Relaxed surfaces of Sr4TeSb2 (I-42d)

Miller indices refer to the conventional cell with roughly a = 9.9 Å, c = 9.9 Å. A slab's termination, or an adsorbate's site, needn't be the most stable one. Unless it was free, the lattice is the bulk crystal's, which may come from another functional.

A (100) slab (12 Sb, 24 Sr and 6 Te atoms), relaxed in r2SCAN+rVV10 with the first 19 atoms held:
42
Lattice="9.9503 0 0 0 9.9326 0 0 0 30.3255" pbc="T T F"
Te 4.975 4.966 11.941
Te 0 7.449 11.941
Sr 8.197 4.388 12.675
Sr 6.729 8.028 12.675
Sb 7.463 1.242 13.246
Sr 0.734 0.579 13.694
Sr 4.241 1.905 13.694
Sb 1.305 3.725 14.428
Sb 3.67 8.691 14.428
Sr 4.241 5.545 15.162
Sr 0.734 6.871 15.162
Sb 7.463 6.208 15.611
Sr 8.197 3.062 16.182
Sr 6.729 9.354 16.182
Te 0 0 16.916
Te 4.975 2.483 16.916
Sr 1.754 3.062 17.65
Sr 3.222 9.354 17.65
Sb 2.488 6.208 18.221
Sr 1.229 3.071 7.901
Sb 2.383 5.973 8.331
Sr 5.522 5.67 8.774
Sr 9.26 6.738 8.846
Sb 8.252 3.657 9.23
Sb 6.5 8.655 9.388
Sr 5.59 1.792 10.145
Sr 9.052 0.603 10.354
Sb 2.318 1.364 10.559
Sr 3.21 8.185 10.806
Sr 1.845 4.511 11.306
Sr 5.635 5.536 18.626
Sr 9.29 6.877 18.624
Sb 8.481 3.746 19.624
Sb 6.444 8.667 19.624
Sr 9.373 0.472 20.245
Sr 5.552 2.01 20.247
Sb 2.487 1.241 20.392
Sr 1.553 4.382 21.133
Sr 3.423 8.032 21.133
Te 4.625 4.943 21.914
Sr 7.462 6.208 21.863
Te 0.35 7.471 21.909

A (100) slab (12 Sb, 24 Sr and 6 Te atoms), relaxed in r2SCAN+rVV10:
42
Lattice="9.9503 0 0 0 9.9326 0 0 0 30.3255" pbc="T T F"
Te 4.657 2.609 7.719
Sr 1.661 3.41 8.484
Sr 3.804 9.492 8.462
Sb 2.42 6.527 9.085
Sr 5.495 5.466 9.321
Sr 9.25 6.825 9.661
Sb 8.607 3.739 10.097
Sb 6.49 8.626 10.097
Sr 5.719 1.936 10.784
Sr 9.162 0.648 11.036
Sb 2.441 1.272 11.27
Sr 3.188 8.088 11.93
Sr 1.775 4.449 11.995
Te 4.974 4.977 12.662
Te 0 7.47 12.777
Sr 8.18 4.386 13.382
Sr 6.713 8.018 13.4
Sb 7.46 1.246 13.966
Sr 0.751 0.582 14.419
Sr 4.258 1.913 14.401
Sb 1.311 3.725 15.163
Sb 3.687 8.691 15.163
Sr 4.258 5.536 15.925
Sr 0.751 6.868 15.907
Sb 7.46 6.204 16.359
Sr 8.18 3.063 16.943
Sr 6.713 9.364 16.926
Te 0 9.912 17.549
Te 4.974 2.473 17.664
Sr 1.775 3 18.331
Sr 3.188 9.294 18.396
Sb 2.441 6.177 19.055
Sr 9.162 6.801 19.289
Sr 5.719 5.513 19.542
Sb 8.607 3.71 20.228
Sb 6.49 8.756 20.229
Sr 9.25 0.624 20.665
Sr 5.495 1.984 21.004
Sb 2.42 0.923 21.24
Sr 1.661 4.039 21.841
Sr 3.804 7.89 21.864
Te 4.657 4.841 22.606

A (100) slab (12 Sb, 24 Sr and 6 Te atoms), relaxed in r2SCAN+rVV10 with the first 17 atoms held:
42
Lattice="9.9503 0 0 0 9.9326 0 0 0 29.8768" pbc="T T F"
Sb 2.488 6.208 12.226
Sr 5.71 5.545 12.675
Sr 9.216 6.871 12.675
Sb 8.645 3.725 13.409
Sb 6.28 8.691 13.409
Sr 9.216 0.579 14.143
Sr 5.71 1.905 14.143
Sb 2.488 1.242 14.592
Sr 1.754 4.388 15.162
Sr 3.222 8.028 15.162
Te 4.975 4.966 15.897
Te 0 7.449 15.897
Sr 8.197 4.388 16.631
Sr 6.729 8.028 16.631
Sb 7.463 1.242 17.202
Sr 0.734 0.579 17.65
Sr 4.241 1.905 17.65
Sr 0.699 0.648 7.868
Sr 4.276 1.835 7.868
Sb 1.608 3.642 8.341
Sb 3.367 8.773 8.341
Sr 4.266 5.715 9.192
Sr 0.709 6.7 9.192
Sb 7.463 6.208 9.662
Sr 8.277 3.206 10.21
Sr 6.649 9.21 10.21
Te 9.81 0.066 10.873
Te 5.116 2.417 10.873
Sr 1.824 3.049 11.676
Sr 3.151 9.367 11.676
Sb 1.331 3.738 18.324
Sb 3.644 8.678 18.324
Sr 4.314 5.594 19.311
Sr 0.662 6.822 19.311
Sb 7.463 6.208 19.37
Sr 8.095 3.106 20.095
Sr 6.831 9.309 20.095
Te 9.896 0.445 21.007
Te 5.029 2.038 21.007
Sr 2.018 3.166 21.448
Sr 2.957 9.25 21.448
Sb 2.488 6.208 22.019

A (112) slab (12 Sb, 24 Sr and 6 Te atoms), relaxed in r2SCAN+rVV10 with the first 18 atoms held:
42
Lattice="8.6121 0 0 0 14.0719 0 0 0 27.2256" pbc="T T F"
Sr 5.503 1.759 11.411
Sr 1.197 8.795 11.411
Sr 3.988 11.275 11.757
Sr 8.294 13.351 11.757
Sr 2.375 5.277 12.242
Sr 6.681 5.277 12.242
Sb 0.053 2.682 12.831
Sb 4.359 7.872 12.831
Sr 2.556 0.721 13.786
Sr 6.862 9.833 13.786
Sb 1.42 11.39 13.796
Sb 5.726 13.236 13.796
Te 4.327 3.518 14.328
Te 0.021 7.036 14.328
Sr 6.946 1.759 15.468
Sr 2.639 8.795 15.468
Sr 1.124 4.239 15.815
Sr 5.43 6.315 15.815
Sr 6.644 3.825 7.942
Sr 2.338 6.729 7.942
Sr 0.917 12.177 8.404
Sr 5.223 12.449 8.404
Sb 7.445 0.735 8.56
Sb 3.139 9.819 8.56
Sb 4.132 4.546 9.588
Sb 8.438 6.008 9.588
Sr 1.244 2.684 9.775
Sr 5.55 7.87 9.775
Te 7.251 10.626 10.202
Te 2.945 13.999 10.202
Sr 8.156 12.249 16.651
Sr 3.85 12.377 16.651
Sb 1.61 0.972 16.858
Sb 5.916 9.582 16.858
Sb 7.118 4.473 17.806
Sb 2.812 6.08 17.806
Sr 4.167 2.982 17.911
Sr 8.474 7.572 17.911
Te 5.929 0.154 18.341
Te 1.623 10.4 18.341
Sr 8.358 1.958 19.18
Sr 4.052 8.596 19.18

A (211) slab (12 Sb, 24 Sr and 6 Te atoms), relaxed in r2SCAN+rVV10 with the first 16 atoms held:
42
Lattice="8.6121 0 0 -0.0205 14.0593 0 0 0 27.5255" pbc="T T F"
Sr 1.77 5.174 11.704
Sr 5.993 7.149 11.761
Sr 3.373 13.142 12.36
Sr 7.679 13.142 12.36
Te 1.442 1.769 12.839
Sb 5.771 10.513 12.814
Sr 3.203 8.69 13.734
Sr 7.435 3.636 13.791
Sb 4.273 5.328 13.879
Te 0 7.042 13.854
Sb 5.716 0.892 14.312
Sb 1.465 11.436 14.412
Sr 3.213 2.7 15.532
Sr 7.509 9.729 15.532
Sr 0.265 0.124 15.822
Sr 4.634 12.207 15.765
Sr 3.387 0.467 7.994
Sr 4.836 5.883 8.526
Sr 0.564 6.193 8.464
Sb 2.634 3.525 8.641
Te 6.899 8.495 8.636
Sr 0.124 1.67 9.715
Sr 4.541 10.59 9.708
Sb 1.519 12.59 9.698
Te 5.798 13.959 9.849
Sb 2.84 7.843 10.27
Sb 7.2 4.441 10.426
Sr 0.312 9.819 10.995
Sr 4.621 2.66 11.358
Sr 6.158 6.24 16.322
Sr 2 6.209 16.716
Te 4.154 8.938 16.937
Sb 0.012 3.434 17.061
Sr 5.971 1.415 17.758
Sr 1.493 10.859 17.824
Te 2.934 13.935 17.934
Sb 7.192 12.397 17.977
Sb 8.411 7.945 18.442
Sb 4.413 4.355 18.521
Sr 2.055 2.481 19.311
Sr 6.073 9.831 19.298
Sr 7.34 5.162 19.534

A (001) slab (24 Sb, 48 Sr and 12 Te atoms), relaxed in r2SCAN+rVV10 with the first 38 atoms held:
84
Lattice="9.9503 0 0 0 19.9007 0 0 0 30.2989" pbc="T T F"
Sr 0.734 1.754 12.088
Sr 9.216 8.197 12.088
Sr 0.734 11.704 12.088
Sr 9.216 18.147 12.088
Te 0 4.975 12.666
Te 0 14.926 12.666
Sr 6.729 4.241 13.245
Sr 3.222 5.71 13.245
Sr 6.729 14.191 13.245
Sr 3.222 15.66 13.245
Sb 3.67 2.488 13.908
Sb 6.28 7.463 13.908
Sb 3.67 12.438 13.908
Sb 6.28 17.413 13.908
Sr 6.729 0.734 14.571
Sr 3.222 9.216 14.571
Sr 6.729 10.685 14.571
Sr 3.222 19.166 14.571
Te 0 0 15.149
Te 0 9.95 15.149
Sr 0.734 3.222 15.728
Sr 9.216 6.729 15.728
Sr 0.734 13.172 15.728
Sr 9.216 16.679 15.728
Sb 7.463 3.67 16.391
Sb 2.488 6.28 16.391
Sb 7.463 13.621 16.391
Sb 2.488 16.23 16.391
Sr 4.241 3.222 17.054
Sr 5.71 6.729 17.054
Sr 4.241 13.172 17.054
Sr 5.71 16.679 17.054
Te 4.975 0 17.633
Te 4.975 9.95 17.633
Sr 8.197 0.734 18.211
Sr 1.754 9.216 18.211
Sr 8.197 10.685 18.211
Sr 1.754 19.166 18.211
Te 4.977 0.002 7.889
Sr 8.079 0.468 8.394
Sr 1.664 9.304 8.448
Sr 8.287 10.598 8.443
Sr 1.871 19.431 8.388
Sb 0.87 2.552 8.842
Sb 8.884 7.483 8.842
Sb 1.066 12.414 8.841
Sb 9.082 17.352 8.84
Sr 8.115 4.256 9.653
Sr 1.721 5.518 9.685
Sr 8.23 14.386 9.693
Sr 1.83 15.644 9.666
Te 4.932 4.996 10.305
Te 5.018 14.905 10.291
Sr 4.263 1.798 10.573
Sr 5.683 18.099 10.582
Sr 5.777 8.052 10.768
Sr 4.176 11.853 10.773
Sb 2.596 8.685 11.367
Sb 7.354 11.203 11.363
Sb 7.435 1.326 11.476
Sb 2.512 18.591 11.472
Sb 1.302 12.422 18.832
Sb 8.644 17.415 18.844
Sb 1.269 2.64 18.941
Sb 8.684 7.328 18.925
Sr 8.069 4.149 19.54
Sr 1.889 5.804 19.548
Sr 8.128 14.237 19.716
Sr 1.819 15.617 19.703
Te 4.979 4.983 20.01
Te 4.973 14.919 19.977
Sr 4.384 1.757 20.597
Sr 5.562 8.192 20.606
Sr 5.659 18.113 20.638
Sr 4.29 11.746 20.653
Sb 7.369 10.887 21.432
Sb 2.578 18.961 21.435
Sb 7.477 1.029 21.466
Sb 2.471 8.924 21.463
Sr 0.616 1.605 21.845
Sr 9.333 8.344 21.837
Sr 0.476 11.867 21.905
Sr 9.474 17.978 21.91
Te 0.009 14.92 22.419
